Relaxed structures: P-3m1 Ag2F(10-10) on P-3m1 HfTe2(0001)

5 cells of Ag2F(10-10) on 6 of HfTe2(0001), with [2-423] along [11-20]; the film is strained by +0.8% and −4.5% in the plane and +2.4% along its normal. The learned potential PET-MAD placed the film on the substrate, for up to three pairs of terminations. DFT then relaxed up to 6 Å on each side of the interface, with the rest of the substrate held and the rest of the film rigid, and the same atoms of each slab alone.

The interface (50 Ag, 25 F, 12 Hf and 24 Te atoms), relaxed in r2SCAN+rVV10:
111
Lattice="-7.9281 0 0 1.982 -10.2989 0 0 0 38.4" pbc="T T F"
Te -3.967 -9.157 6.889
Te -0.003 -9.157 6.889
Te -5.949 -5.724 6.889
Te -1.985 -5.724 6.889
Te -3.967 -2.292 6.889
Te -0.003 -2.292 6.889
Hf -3.968 -6.875 8.643
Hf -0.004 -6.875 8.643
Hf -5.95 -3.442 8.643
Hf -1.986 -3.442 8.643
Hf -3.968 -0.009 8.643
Hf -0.004 -0.009 8.643
Te -5.95 -8.011 10.39
Te -1.986 -8.011 10.39
Te -3.968 -4.578 10.39
Te -0.004 -4.578 10.39
Te -5.95 -1.145 10.39
Te -1.986 -1.145 10.39
Te -0.016 -9.178 13.676
Te -3.99 -9.141 13.706
Te -5.943 -5.736 13.7
Te -2.002 -5.721 13.659
Te -3.992 -2.271 13.671
Te -0.002 -2.301 13.684
Hf -2.012 -10.267 15.435
Hf -0.043 -6.878 15.38
Hf -5.939 -3.441 15.419
Hf -2.026 -3.414 15.39
Hf -0.026 -0.02 15.406
Hf -3.946 -6.832 15.455
Te -0.028 -4.583 17.115
Te -5.959 -8.015 17.16
Te -1.983 -7.986 17.21
Te -3.983 -4.543 17.229
Te -5.985 -1.156 17.186
Te -2.007 -1.137 17.181
Ag -2.761 -2.929 19.492
Ag -4.8 -9.065 19.62
Ag -4.728 -0.821 19.591
Ag 1.21 -6.945 19.681
Ag -0.762 -4.946 19.738
F -6.321 -4.636 20.106
F -4.373 -6.729 20.166
F -0.478 -2.583 20.157
F -2.512 -8.872 20.305
F -2.522 -0.578 20.349
Ag -0.335 -8.682 21.14
Ag -2.309 -6.655 21.145
Ag -4.262 -4.564 21.094
Ag -6.281 -2.515 21.116
Ag -0.348 -0.465 21.153
Ag -3.763 -10.196 22.109
Ag -5.737 -8.136 22.123
Ag -1.789 -4 22.127
Ag -3.746 -1.954 22.074
Ag 0.197 -6.085 22.155
F -5.482 -5.822 22.913
F 0.449 -3.782 22.928
F -1.542 -9.957 22.982
F -3.514 -7.888 22.958
F -1.525 -1.722 22.968
Ag 0.685 -9.748 23.807
Ag -1.3 -7.698 23.828
Ag -3.279 -5.628 23.803
Ag -5.25 -3.563 23.771
Ag -7.234 -1.515 23.795
Ag -4.702 -9.207 24.736
Ag 1.247 -7.142 24.733
Ag -0.741 -5.083 24.741
Ag -2.723 -3.025 24.737
Ag -4.701 -0.969 24.727
F -2.468 -8.964 25.593
F -4.45 -6.904 25.593
F -6.432 -4.845 25.593
F -0.486 -2.785 25.593
F -2.468 -0.725 25.593
Ag -0.255 -8.769 26.458
Ag -2.237 -6.709 26.458
Ag -4.22 -4.65 26.458
Ag -6.202 -2.59 26.458
Ag -0.255 -0.53 26.458
Ag -3.65 -10.257 27.363
Ag -5.632 -8.197 27.363
Ag 0.314 -6.137 27.363
Ag -1.668 -4.077 27.363
Ag -3.65 -2.018 27.363
F -1.581 -10.177 28.494
F -3.563 -8.117 28.494
F -5.546 -6.058 28.494
F 0.401 -3.998 28.494
F -1.581 -1.938 28.494
Ag 0.741 -9.846 28.952
Ag -1.241 -7.787 28.952
Ag -3.223 -5.727 28.952
Ag -5.205 -3.667 28.952
Ag -7.187 -1.607 28.952
Ag -4.797 -9.428 30.271
Ag 1.149 -7.369 30.271
Ag -0.833 -5.309 30.271
Ag -2.815 -3.249 30.271
Ag -4.797 -1.189 30.271
Ag -0.573 -9.197 31.319
Ag -2.555 -7.137 31.319
Ag -4.537 -5.078 31.319
Ag -6.519 -3.018 31.319
Ag -0.573 -0.958 31.319
F -2.847 -9.433 31.513
F -4.829 -7.373 31.513
F -6.811 -5.313 31.513
F -0.865 -3.254 31.513
F -2.847 -1.194 31.513

The strained slab of P-3m1 Ag2F(10-10) alone (50 Ag and 25 F atoms), relaxed in r2SCAN+rVV10:
75
Lattice="-7.9281 0 0 1.982 -10.2989 0 0 0 25.6" pbc="T T F"
F -2.094 -8.464 6.87
F -4.076 -6.403 6.867
F -6.058 -4.344 6.868
F -0.111 -2.283 6.868
F -2.095 -0.225 6.871
Ag -4.366 -8.7 7.107
Ag -6.349 -6.642 7.106
Ag -0.403 -4.58 7.105
Ag -2.384 -2.521 7.105
Ag -4.368 -0.462 7.106
Ag -0.134 -8.483 8.113
Ag -2.115 -6.422 8.109
Ag -4.097 -4.362 8.109
Ag -6.08 -2.304 8.113
Ag -0.132 -0.242 8.11
Ag -3.71 -10.125 9.459
Ag -5.691 -8.065 9.459
Ag 0.255 -6.005 9.458
Ag -1.728 -3.946 9.458
Ag -3.708 -1.886 9.458
F -1.387 -9.777 9.914
F -3.368 -7.716 9.91
F -5.35 -5.656 9.91
F 0.595 -3.597 9.913
F -1.386 -1.537 9.911
Ag 0.695 -9.719 11.006
Ag -1.287 -7.659 11.004
Ag -3.269 -5.6 11.006
Ag -5.251 -3.539 11.005
Ag -7.233 -1.48 11.006
Ag -4.712 -9.177 11.965
Ag 1.234 -7.117 11.965
Ag -0.748 -5.057 11.965
Ag -2.73 -2.998 11.965
Ag -4.712 -0.938 11.965
F -2.487 -8.934 12.805
F -4.469 -6.874 12.805
F -6.451 -4.814 12.805
F -0.505 -2.755 12.805
F -2.487 -0.695 12.805
Ag -0.274 -8.739 13.67
Ag -2.256 -6.679 13.67
Ag -4.238 -4.619 13.67
Ag -6.22 -2.56 13.67
Ag -0.274 -0.5 13.67
Ag -3.668 -10.227 14.576
Ag -5.65 -8.167 14.576
Ag 0.296 -6.107 14.576
Ag -1.686 -4.047 14.576
Ag -3.668 -1.987 14.576
F -1.6 -10.147 15.706
F -3.582 -8.087 15.706
F -5.564 -6.027 15.706
F 0.382 -3.967 15.706
F -1.6 -1.908 15.706
Ag 0.722 -9.816 16.164
Ag -1.26 -7.756 16.164
Ag -3.242 -5.697 16.164
Ag -5.224 -3.637 16.164
Ag -7.206 -1.577 16.164
Ag -4.815 -9.398 17.484
Ag 1.131 -7.338 17.484
Ag -0.851 -5.279 17.484
Ag -2.833 -3.219 17.484
Ag -4.815 -1.159 17.484
Ag -0.592 -9.167 18.531
Ag -2.574 -7.107 18.531
Ag -4.556 -5.048 18.531
Ag -6.538 -2.988 18.531
Ag -0.592 -0.928 18.531
F -2.865 -9.403 18.726
F -4.847 -7.343 18.726
F -6.829 -5.283 18.726
F -0.883 -3.223 18.726
F -2.865 -1.164 18.726
